Relaxed structures from a DFT study of atomic H adsorbed on Rh(111) precovered with 5.7 CO per nm²

They can include metastable forms and reference structures, such as a clean host or a free molecule. Learned potentials proposed many of the starting structures, and made any amorphous part.

A slab (C9HO9Rh100), relaxed in rev-vdW-DF2 with the first 50 atoms held:
119
Lattice="13.4753 0 0 -6.7377 11.67 0 0 0 22.5" pbc="T T F"
Rh 0 1.556 6
Rh 2.695 1.556 6
Rh 5.39 1.556 6
Rh 8.085 1.556 6
Rh 10.78 1.556 6
Rh -1.347 3.89 6
Rh 1.348 3.89 6
Rh 4.043 3.89 6
Rh 6.738 3.89 6
Rh 9.433 3.89 6
Rh -2.695 6.224 6
Rh 0 6.224 6
Rh 2.695 6.224 6
Rh 5.39 6.224 6
Rh 8.085 6.224 6
Rh -4.043 8.558 6
Rh -1.347 8.558 6
Rh 1.348 8.558 6
Rh 4.043 8.558 6
Rh 6.738 8.558 6
Rh -5.39 10.892 6
Rh -2.695 10.892 6
Rh 0 10.892 6
Rh 2.695 10.892 6
Rh 5.39 10.892 6
Rh 1.348 0.778 8.2
Rh 4.043 0.778 8.2
Rh 6.738 0.778 8.2
Rh 9.433 0.778 8.2
Rh 12.128 0.778 8.2
Rh 0 3.112 8.2
Rh 2.695 3.112 8.2
Rh 5.39 3.112 8.2
Rh 8.085 3.112 8.2
Rh 10.78 3.112 8.2
Rh -1.347 5.446 8.2
Rh 1.348 5.446 8.2
Rh 4.043 5.446 8.2
Rh 6.738 5.446 8.2
Rh 9.433 5.446 8.2
Rh -2.695 7.78 8.2
Rh 0 7.78 8.2
Rh 2.695 7.78 8.2
Rh 5.39 7.78 8.2
Rh 8.085 7.78 8.2
Rh -4.043 10.114 8.2
Rh -1.347 10.114 8.2
Rh 1.348 10.114 8.2
Rh 4.043 10.114 8.2
Rh 6.738 10.114 8.2
Rh 10.777 0.001 10.349
Rh 8.084 4.67 10.35
Rh 2.694 0.022 10.386
Rh 5.393 0.003 10.364
Rh 8.087 0.002 10.353
Rh 13.472 0 10.364
Rh -1.348 2.336 10.353
Rh 1.346 2.333 10.365
Rh 4.042 2.338 10.369
Rh 6.735 2.337 10.354
Rh 9.431 2.335 10.363
Rh 0 4.667 10.369
Rh 2.696 4.677 10.351
Rh 5.39 4.665 10.369
Rh 10.777 4.667 10.351
Rh -1.348 7.004 10.358
Rh 1.355 6.999 10.361
Rh 4.038 7 10.366
Rh 6.732 7.005 10.365
Rh 9.43 7 10.366
Rh -2.69 9.337 10.363
Rh 0.001 9.335 10.36
Rh 2.694 9.338 10.368
Rh 5.389 9.333 10.367
Rh 8.081 9.339 10.353
Rh 2.675 6.208 12.502
Rh -1.348 8.558 12.53
Rh -0.02 1.563 12.584
Rh 5.401 1.561 12.582
Rh 8.072 1.557 12.582
Rh 10.783 1.555 12.59
Rh -1.357 3.893 12.586
Rh 1.356 3.894 12.595
Rh 4.025 3.903 12.592
Rh 6.737 3.896 12.59
Rh 9.426 3.902 12.585
Rh -2.7 6.217 12.594
Rh -0.008 6.228 12.618
Rh 8.096 6.212 12.585
Rh -4.049 8.59 12.585
Rh 1.349 8.559 12.616
Rh 6.72 8.55 12.576
Rh -5.375 10.869 12.586
Rh -2.72 10.87 12.589
Rh 0.009 10.899 12.592
Rh 2.693 10.888 12.579
Rh 5.373 10.915 12.586
Rh 2.693 1.584 12.681
Rh 5.381 6.235 12.67
Rh 4.043 8.552 12.674
H -0.024 7.789 13.605
C 9.429 2.33 13.96
C 5.399 4.646 14.013
C -0.012 4.675 13.988
C 9.43 6.995 13.964
C 2.67 9.342 14.035
C -1.305 11.662 13.961
C 6.695 11.657 13.959
C 5.43 7.798 14.083
C 2.684 1.856 14.514
O 9.424 2.336 15.144
O -4.051 7.024 15.147
O -1.352 11.665 15.144
O 6.736 11.658 15.143
O 5.391 4.527 15.189
O -0.01 4.608 15.169
O 2.617 9.446 15.21
O 5.541 7.863 15.253
O 2.68 2.006 15.653

A slab (C9HO9Rh100), relaxed in rev-vdW-DF2 with the first 50 atoms held:
119
Lattice="13.4753 0 0 -6.7377 11.67 0 0 0 22.5" pbc="T T F"
Rh 0 1.556 6
Rh 2.695 1.556 6
Rh 5.39 1.556 6
Rh 8.085 1.556 6
Rh 10.78 1.556 6
Rh -1.347 3.89 6
Rh 1.348 3.89 6
Rh 4.043 3.89 6
Rh 6.738 3.89 6
Rh 9.433 3.89 6
Rh -2.695 6.224 6
Rh 0 6.224 6
Rh 2.695 6.224 6
Rh 5.39 6.224 6
Rh 8.085 6.224 6
Rh -4.043 8.558 6
Rh -1.347 8.558 6
Rh 1.348 8.558 6
Rh 4.043 8.558 6
Rh 6.738 8.558 6
Rh -5.39 10.892 6
Rh -2.695 10.892 6
Rh 0 10.892 6
Rh 2.695 10.892 6
Rh 5.39 10.892 6
Rh 1.348 0.778 8.2
Rh 4.043 0.778 8.2
Rh 6.738 0.778 8.2
Rh 9.433 0.778 8.2
Rh 12.128 0.778 8.2
Rh 0 3.112 8.2
Rh 2.695 3.112 8.2
Rh 5.39 3.112 8.2
Rh 8.085 3.112 8.2
Rh 10.78 3.112 8.2
Rh -1.347 5.446 8.2
Rh 1.348 5.446 8.2
Rh 4.043 5.446 8.2
Rh 6.738 5.446 8.2
Rh 9.433 5.446 8.2
Rh -2.695 7.78 8.2
Rh 0 7.78 8.2
Rh 2.695 7.78 8.2
Rh 5.39 7.78 8.2
Rh 8.085 7.78 8.2
Rh -4.043 10.114 8.2
Rh -1.347 10.114 8.2
Rh 1.348 10.114 8.2
Rh 4.043 10.114 8.2
Rh 6.738 10.114 8.2
Rh 2.694 4.67 10.347
Rh 2.686 0.001 10.375
Rh 5.386 0.004 10.364
Rh 8.084 0 10.365
Rh 10.782 0.003 10.351
Rh -1.347 2.337 10.353
Rh 1.35 2.337 10.365
Rh 4.041 2.333 10.356
Rh 6.736 2.338 10.351
Rh 9.428 2.339 10.367
Rh -2.692 4.667 10.364
Rh -0.001 4.671 10.365
Rh 5.388 4.669 10.364
Rh 8.078 4.677 10.369
Rh -1.345 7.003 10.363
Rh 1.351 6.999 10.366
Rh 4.039 7.001 10.361
Rh 6.749 6.997 10.382
Rh 9.428 7.004 10.358
Rh -2.694 9.333 10.353
Rh -0.003 9.333 10.365
Rh 2.686 9.332 10.369
Rh 5.391 9.33 10.362
Rh 8.082 9.335 10.365
Rh -6.728 11.668 10.372
Rh -4.023 8.566 12.515
Rh -1.393 8.56 12.511
Rh 4.058 8.577 12.544
Rh 6.741 8.569 12.548
Rh 5.366 10.911 12.526
Rh 10.8 1.543 12.584
Rh -0.037 1.551 12.585
Rh 2.7 1.556 12.59
Rh 5.392 1.553 12.582
Rh 8.076 1.577 12.588
Rh -1.346 3.904 12.581
Rh 1.365 3.888 12.585
Rh 4.028 3.89 12.583
Rh 6.729 3.88 12.587
Rh 9.419 3.9 12.592
Rh -2.688 6.238 12.597
Rh 2.672 6.225 12.58
Rh 5.373 6.226 12.608
Rh -2.704 10.876 12.59
Rh 2.702 10.87 12.584
Rh -0.012 6.233 12.668
Rh 8.118 6.235 12.677
Rh 1.334 8.566 12.67
Rh -5.4 10.865 12.691
Rh 0.007 10.885 12.669
H 5.38 7.805 13.572
C 5.365 0.017 14.007
C 9.435 2.331 13.959
C 1.35 2.362 13.957
C 5.353 4.656 13.976
C -1.374 5.412 14.038
C 1.359 6.987 14.057
C 1.385 10.142 14.079
C 8.311 6.274 14.516
C -5.382 10.704 14.531
O 1.328 2.334 15.142
O 9.447 2.334 15.143
O 5.259 0.071 15.184
O 5.376 4.616 15.16
O -1.47 5.359 15.213
O 1.474 6.923 15.23
O 1.491 10.205 15.251
O 8.418 6.297 15.661
O -5.367 10.605 15.677

A slab (C9HO9Rh100), relaxed in rev-vdW-DF2 with the first 50 atoms held:
119
Lattice="13.4753 0 0 -6.7377 11.67 0 0 0 22.5" pbc="T T F"
Rh 0 1.556 6
Rh 2.695 1.556 6
Rh 5.39 1.556 6
Rh 8.085 1.556 6
Rh 10.78 1.556 6
Rh -1.347 3.89 6
Rh 1.348 3.89 6
Rh 4.043 3.89 6
Rh 6.738 3.89 6
Rh 9.433 3.89 6
Rh -2.695 6.224 6
Rh 0 6.224 6
Rh 2.695 6.224 6
Rh 5.39 6.224 6
Rh 8.085 6.224 6
Rh -4.043 8.558 6
Rh -1.347 8.558 6
Rh 1.348 8.558 6
Rh 4.043 8.558 6
Rh 6.738 8.558 6
Rh -5.39 10.892 6
Rh -2.695 10.892 6
Rh 0 10.892 6
Rh 2.695 10.892 6
Rh 5.39 10.892 6
Rh 1.348 0.778 8.2
Rh 4.043 0.778 8.2
Rh 6.738 0.778 8.2
Rh 9.433 0.778 8.2
Rh 12.128 0.778 8.2
Rh 0 3.112 8.2
Rh 2.695 3.112 8.2
Rh 5.39 3.112 8.2
Rh 8.085 3.112 8.2
Rh 10.78 3.112 8.2
Rh -1.347 5.446 8.2
Rh 1.348 5.446 8.2
Rh 4.043 5.446 8.2
Rh 6.738 5.446 8.2
Rh 9.433 5.446 8.2
Rh -2.695 7.78 8.2
Rh 0 7.78 8.2
Rh 2.695 7.78 8.2
Rh 5.39 7.78 8.2
Rh 8.085 7.78 8.2
Rh -4.043 10.114 8.2
Rh -1.347 10.114 8.2
Rh 1.348 10.114 8.2
Rh 4.043 10.114 8.2
Rh 6.738 10.114 8.2
Rh 5.388 0.006 10.366
Rh 8.081 0.003 10.352
Rh 10.78 0 10.367
Rh 13.471 0.005 10.362
Rh -1.347 2.334 10.368
Rh 1.349 2.339 10.361
Rh 4.037 2.335 10.366
Rh 6.735 2.333 10.358
Rh 9.43 2.336 10.361
Rh -0.004 4.662 10.365
Rh 2.695 4.672 10.367
Rh 5.393 4.667 10.369
Rh 8.083 4.668 10.36
Rh 10.778 4.668 10.355
Rh -1.353 7.002 10.353
Rh 1.354 6.996 10.354
Rh 4.035 6.996 10.358
Rh 6.735 7.002 10.362
Rh 9.428 6.998 10.366
Rh -5.39 9.334 10.37
Rh -2.698 9.336 10.366
Rh -0.006 9.338 10.351
Rh 2.698 9.339 10.367
Rh 5.389 9.335 10.353
Rh -4.041 11.666 10.364
Rh 2.682 6.25 12.5
Rh -1.306 8.531 12.506
Rh 6.707 8.575 12.541
Rh -0.009 1.53 12.586
Rh 5.401 1.547 12.581
Rh 2.661 1.583 12.58
Rh 8.082 1.555 12.58
Rh -1.35 3.922 12.583
Rh 6.73 3.889 12.587
Rh 9.432 3.892 12.582
Rh -2.697 6.226 12.589
Rh 5.382 6.222 12.616
Rh 8.086 6.223 12.582
Rh -0.001 6.253 12.594
Rh 1.314 8.544 12.596
Rh 4.037 8.568 12.612
Rh -5.38 10.889 12.594
Rh -0.003 10.888 12.587
Rh 2.661 10.883 12.586
Rh 5.406 10.896 12.584
Rh 10.785 1.552 12.667
Rh 1.347 3.893 12.668
Rh 4.028 3.891 12.669
Rh -4.043 8.568 12.667
Rh -2.706 10.886 12.663
H 5.398 7.793 13.61
C 5.407 0.011 14.011
C 12.148 0.753 14.039
C 9.418 2.342 14.011
C -0.017 4.691 14.014
C 5.409 4.68 14.035
C 9.431 6.978 14.012
C 2.684 9.328 13.986
C 2.695 3.083 14.086
C -4.059 10.126 14.083
O 5.503 0.07 15.186
O 12.238 0.697 15.214
O 9.31 2.402 15.186
O -0.123 4.747 15.189
O 5.512 4.683 15.21
O 9.422 6.864 15.188
O 2.638 9.358 15.168
O 2.693 2.961 15.257
O -4.163 10.185 15.255

A slab (C9HO9Rh100), relaxed in rev-vdW-DF2 with the first 50 atoms held:
119
Lattice="13.4753 0 0 -6.7377 11.67 0 0 0 22.5" pbc="T T F"
Rh 0 1.556 6
Rh 2.695 1.556 6
Rh 5.39 1.556 6
Rh 8.085 1.556 6
Rh 10.78 1.556 6
Rh -1.347 3.89 6
Rh 1.348 3.89 6
Rh 4.043 3.89 6
Rh 6.738 3.89 6
Rh 9.433 3.89 6
Rh -2.695 6.224 6
Rh 0 6.224 6
Rh 2.695 6.224 6
Rh 5.39 6.224 6
Rh 8.085 6.224 6
Rh -4.043 8.558 6
Rh -1.347 8.558 6
Rh 1.348 8.558 6
Rh 4.043 8.558 6
Rh 6.738 8.558 6
Rh -5.39 10.892 6
Rh -2.695 10.892 6
Rh 0 10.892 6
Rh 2.695 10.892 6
Rh 5.39 10.892 6
Rh 1.348 0.778 8.2
Rh 4.043 0.778 8.2
Rh 6.738 0.778 8.2
Rh 9.433 0.778 8.2
Rh 12.128 0.778 8.2
Rh 0 3.112 8.2
Rh 2.695 3.112 8.2
Rh 5.39 3.112 8.2
Rh 8.085 3.112 8.2
Rh 10.78 3.112 8.2
Rh -1.347 5.446 8.2
Rh 1.348 5.446 8.2
Rh 4.043 5.446 8.2
Rh 6.738 5.446 8.2
Rh 9.433 5.446 8.2
Rh -2.695 7.78 8.2
Rh 0 7.78 8.2
Rh 2.695 7.78 8.2
Rh 5.39 7.78 8.2
Rh 8.085 7.78 8.2
Rh -4.043 10.114 8.2
Rh -1.347 10.114 8.2
Rh 1.348 10.114 8.2
Rh 4.043 10.114 8.2
Rh 6.738 10.114 8.2
Rh 8.085 4.667 10.347
Rh 2.693 0.009 10.372
Rh 5.396 0.007 10.363
Rh 8.088 -0.001 10.367
Rh 10.777 0 10.365
Rh 13.469 0.003 10.363
Rh 1.357 2.335 10.359
Rh 4.039 2.34 10.366
Rh 6.736 2.336 10.373
Rh 9.431 2.339 10.362
Rh 12.124 2.331 10.365
Rh -0.005 4.669 10.37
Rh 2.696 4.675 10.353
Rh 5.392 4.664 10.368
Rh 10.776 4.663 10.367
Rh -1.348 7.003 10.369
Rh 1.352 7.005 10.357
Rh 4.038 7.001 10.366
Rh 6.735 7.003 10.368
Rh 9.427 6.998 10.361
Rh -5.389 9.335 10.351
Rh -2.691 9.335 10.357
Rh 0.007 9.333 10.354
Rh 2.696 9.343 10.367
Rh 5.386 9.33 10.363
Rh 1.359 3.883 12.521
Rh 2.644 6.189 12.512
Rh -1.346 8.624 12.539
Rh -5.384 10.864 12.52
Rh -2.721 10.864 12.524
Rh 5.383 1.546 12.579
Rh -0.01 1.585 12.585
Rh -1.33 3.92 12.585
Rh 4.017 3.896 12.588
Rh 6.734 3.929 12.589
Rh 9.399 3.874 12.577
Rh -0.001 6.223 12.643
Rh 8.105 6.215 12.579
Rh -4.044 8.58 12.582
Rh 1.349 8.56 12.6
Rh 6.72 8.588 12.583
Rh -0.026 10.906 12.602
Rh 2.695 10.864 12.578
Rh 5.412 10.925 12.595
Rh 2.688 1.545 12.678
Rh 8.075 1.551 12.662
Rh 10.778 1.56 12.661
Rh -2.697 6.224 12.667
Rh 5.375 6.241 12.668
Rh 4.043 8.55 12.666
H 0.011 7.812 13.581
C 6.718 0.756 14.039
C 12.159 0.773 14.037
C 5.385 4.645 14.009
C 9.416 7.024 14.006
C 2.674 9.341 14.03
C 9.433 2.349 14.053
C -1.35 5.396 14.057
C 5.429 7.793 14.075
C 2.708 1.583 14.527
O 6.608 0.727 15.213
O 12.254 0.729 15.213
O 9.431 2.48 15.225
O 5.367 4.524 15.185
O -1.299 5.328 15.234
O 9.309 7.091 15.181
O 5.539 7.859 15.247
O 2.614 9.43 15.206
O 2.723 1.603 15.677
